Relaxed structures: Pnma GeSe(100) on Fdd2 Ba3P4(010)

5 cells of GeSe(100) on 2 of Ba3P4(010), with [011] along [001]; the film is strained by +4.4% and +1.5% in the plane and −1.7% along its normal. The learned potential PET-MAD placed the film on the substrate, for up to three pairs of terminations. DFT then relaxed up to 6 Å on each side of the interface, with the rest of the substrate held and the rest of the film rigid, and the same atoms of each slab alone.

The interface (30 Ba, 50 Ge, 40 P and 50 Se atoms), relaxed in r2SCAN+rVV10:
170
Lattice="6.1838 0 0 0 14.8237 0 0 0 61.44" pbc="T T F"
Ba 1.754 3.88 6.731
Ba 4.846 11.292 6.731
P 4.825 5.068 6.799
P 1.734 12.479 6.799
P 3.07 1.131 8.075
P 6.146 6.246 8.13
P 6.162 8.542 8.075
P 3.054 13.658 8.13
Ba 3.134 7.273 8.361
Ba 0.042 14.685 8.361
P 1.713 2.287 9.474
P 4.805 9.699 9.474
Ba 4.762 3.569 9.674
Ba 1.67 10.981 9.674
Ba 0.053 7.348 11.227
Ba 3.145 14.76 11.227
P 3.228 5.961 11.332
P 0.136 13.373 11.332
Ba 1.549 3.706 12.738
P 4.6 4.859 12.681
Ba 4.641 11.118 12.738
P 1.508 12.271 12.681
P 4.6 2.552 12.794
P 1.508 9.964 12.794
P 3.222 1.435 14.131
P 0.13 8.847 14.131
Ba 0.053 0.078 14.215
Ba 3.145 7.49 14.215
Ba 4.691 3.784 15.815
Ba 1.599 11.195 15.815
P 1.676 5.141 15.899
P 4.768 12.553 15.899
P 3.054 6.258 17.236
P 6.146 13.67 17.236
Ba 3.095 0 17.292
P 6.146 1.154 17.349
Ba 0.003 7.412 17.292
P 3.054 8.565 17.349
P 4.768 2.271 18.685
P 1.676 9.683 18.685
Ba 1.599 3.628 18.77
Ba 4.691 11.04 18.77
Ba 3.145 7.334 20.369
Ba 0.053 14.746 20.369
P 0.13 5.977 20.453
P 3.222 13.389 20.453
Ba 4.641 3.706 21.846
P 1.508 4.859 21.79
Ba 1.549 11.118 21.846
P 4.6 12.271 21.79
P 1.508 2.552 21.903
P 4.6 9.964 21.903
P 3.211 8.839 23.223
Ba 3.146 0.065 23.303
P 0.129 1.461 23.258
Ba 0.039 7.477 23.4
Ba 1.67 3.846 24.925
Ba 4.671 11.201 24.875
P 1.699 12.572 25.027
P 4.776 5.144 25.21
Ba 0.057 0.096 26.269
P 3.178 1.14 26.36
P 0.051 8.569 26.416
P 3.095 13.689 26.406
P 0.029 6.306 26.471
Ba 3.143 7.27 27.074
P 4.914 9.812 27.685
P 1.93 2.279 27.785
Ba 1.621 11.098 27.897
Ba 5.093 3.665 28.056
Ge 1.219 0.727 29.563
Ge 5.202 9.312 30.09
Se 1.603 8.833 30.338
Se 3.641 5.8 30.401
Ge 1.159 6.298 30.37
Ge 3.149 12.465 30.443
Se 3.511 0.122 30.483
Se 5.563 11.851 30.547
Ge 3.217 3.216 30.608
Se 0.749 2.93 30.79
Se 2.464 11.897 32.794
Se 6.127 14.786 32.821
Se 0.818 5.969 32.855
Ge 2.107 9.324 32.943
Se 4.523 8.769 32.995
Ge 3.671 0.309 33.1
Se 3.566 2.963 33.057
Ge 4.419 6.342 33.118
Ge 6.093 12.323 33.094
Ge 1.05 3.37 33.438
Ge 1.161 1.072 35.809
Ge 4.871 4.036 35.809
Ge 2.397 7.001 35.809
Ge 6.108 9.966 35.809
Ge 3.634 12.931 35.809
Se 4.811 1.496 36.115
Se 2.337 4.461 36.115
Se 6.048 7.425 36.115
Se 3.574 10.39 36.115
Se 1.101 13.355 36.115
Se 1.72 1.498 38.273
Se 5.43 4.462 38.273
Se 2.957 7.427 38.273
Se 0.483 10.392 38.273
Se 4.194 13.357 38.273
Ge 4.252 1.075 38.58
Ge 1.779 4.04 38.58
Ge 5.489 7.005 38.58
Ge 3.016 9.97 38.58
Ge 0.542 12.934 38.58
Ge 0.237 0.351 41.166
Ge 3.947 3.316 41.166
Ge 1.474 6.28 41.166
Ge 5.184 9.245 41.166
Ge 2.71 12.21 41.166
Se 0.296 2.886 41.48
Se 4.006 5.851 41.48
Se 1.533 8.816 41.48
Se 5.243 11.781 41.48
Se 2.769 14.745 41.48
Se 3.388 2.885 43.625
Se 0.914 5.849 43.625
Se 4.624 8.814 43.625
Se 2.151 11.779 43.625
Se 5.861 14.743 43.625
Ge 3.33 0.347 43.94
Ge 0.857 3.311 43.94
Ge 4.567 6.276 43.94
Ge 2.094 9.241 43.94
Ge 5.804 12.206 43.94
Ge 1.161 1.072 46.526
Ge 4.871 4.036 46.526
Ge 2.397 7.001 46.526
Ge 6.108 9.966 46.526
Ge 3.634 12.931 46.526
Se 4.811 1.496 46.832
Se 2.337 4.461 46.832
Se 6.048 7.425 46.832
Se 3.574 10.39 46.832
Se 1.101 13.355 46.832
Se 1.72 1.498 48.99
Se 5.43 4.462 48.99
Se 2.957 7.427 48.99
Se 0.483 10.392 48.99
Se 4.194 13.357 48.99
Ge 4.252 1.075 49.296
Ge 1.779 4.04 49.296
Ge 5.489 7.005 49.296
Ge 3.016 9.97 49.296
Ge 0.542 12.934 49.296
Ge 0.196 0.36 52.01
Ge 3.906 3.325 52.01
Ge 1.433 6.289 52.01
Ge 5.143 9.254 52.01
Ge 2.67 12.219 52.01
Se 0.266 2.91 52.267
Se 3.976 5.875 52.267
Se 1.503 8.84 52.267
Se 5.213 11.804 52.267
Se 2.739 14.769 52.267
Se 3.345 2.901 54.452
Se 0.872 5.866 54.452
Se 4.582 8.83 54.452
Se 2.108 11.795 54.452
Se 5.819 14.76 54.452
Ge 3.275 0.342 54.704
Ge 0.801 3.307 54.704
Ge 4.512 6.272 54.704
Ge 2.038 9.236 54.704
Ge 5.748 12.201 54.704

The strained slab of Pnma GeSe(100) alone (50 Ge and 50 Se atoms), relaxed in r2SCAN+rVV10:
100
Lattice="6.1838 0 0 0 14.8237 0 0 0 38.4" pbc="T T F"
Ge 0.18 0.367 7.08
Ge 3.89 3.332 7.079
Ge 1.419 6.295 7.079
Ge 5.129 9.26 7.082
Ge 2.654 12.227 7.08
Se 0.251 2.93 7.309
Se 3.963 5.895 7.308
Se 1.489 8.858 7.31
Se 5.198 11.823 7.309
Se 2.724 14.79 7.307
Se 3.356 2.937 9.518
Se 0.883 5.902 9.518
Se 4.594 8.866 9.52
Se 2.12 11.83 9.518
Se 5.829 14.795 9.519
Ge 3.28 0.376 9.765
Ge 0.807 3.34 9.766
Ge 4.518 6.304 9.766
Ge 2.045 9.269 9.767
Ge 5.755 12.234 9.766
Ge 1.146 1.095 12.453
Ge 4.856 4.06 12.453
Ge 2.383 7.025 12.453
Ge 6.093 9.99 12.453
Ge 3.62 12.954 12.453
Se 4.796 1.52 12.759
Se 2.323 4.484 12.759
Se 6.033 7.449 12.759
Se 3.56 10.414 12.759
Se 1.086 13.379 12.759
Se 1.705 1.521 14.917
Se 5.416 4.486 14.917
Se 2.942 7.451 14.917
Se 0.469 10.415 14.917
Se 4.179 13.38 14.917
Ge 4.238 1.099 15.223
Ge 1.764 4.064 15.223
Ge 5.474 7.029 15.223
Ge 3.001 9.993 15.223
Ge 0.527 12.958 15.223
Ge 0.222 0.375 17.81
Ge 3.932 3.339 17.81
Ge 1.459 6.304 17.81
Ge 5.169 9.269 17.81
Ge 2.696 12.233 17.81
Se 0.281 2.91 18.124
Se 3.992 5.875 18.124
Se 1.518 8.839 18.124
Se 5.229 11.804 18.124
Se 2.755 14.769 18.124
Se 3.373 2.908 20.269
Se 0.899 5.873 20.269
Se 4.61 8.838 20.269
Se 2.136 11.803 20.269
Se 5.847 14.767 20.269
Ge 3.316 0.37 20.584
Ge 0.842 3.335 20.584
Ge 4.553 6.3 20.584
Ge 2.079 9.264 20.584
Ge 5.789 12.229 20.584
Ge 1.146 1.095 23.169
Ge 4.856 4.06 23.169
Ge 2.383 7.025 23.169
Ge 6.093 9.99 23.169
Ge 3.62 12.954 23.169
Se 4.796 1.52 23.476
Se 2.323 4.484 23.476
Se 6.033 7.449 23.476
Se 3.56 10.414 23.476
Se 1.086 13.379 23.476
Se 1.705 1.521 25.634
Se 5.416 4.486 25.634
Se 2.942 7.451 25.634
Se 0.469 10.415 25.634
Se 4.179 13.38 25.634
Ge 4.238 1.099 25.94
Ge 1.764 4.064 25.94
Ge 5.474 7.029 25.94
Ge 3.001 9.993 25.94
Ge 0.527 12.958 25.94
Ge 0.181 0.384 28.654
Ge 3.892 3.348 28.654
Ge 1.418 6.313 28.654
Ge 5.128 9.278 28.654
Ge 2.655 12.243 28.654
Se 0.251 2.934 28.911
Se 3.962 5.899 28.911
Se 1.488 8.863 28.911
Se 5.198 11.828 28.911
Se 2.725 14.793 28.911
Se 3.33 2.925 31.096
Se 0.857 5.889 31.096
Se 4.567 8.854 31.096
Se 2.094 11.819 31.096
Se 5.804 14.784 31.096
Ge 3.26 0.366 31.348
Ge 0.787 3.331 31.348
Ge 4.497 6.295 31.348
Ge 2.023 9.26 31.348
Ge 5.734 12.225 31.348
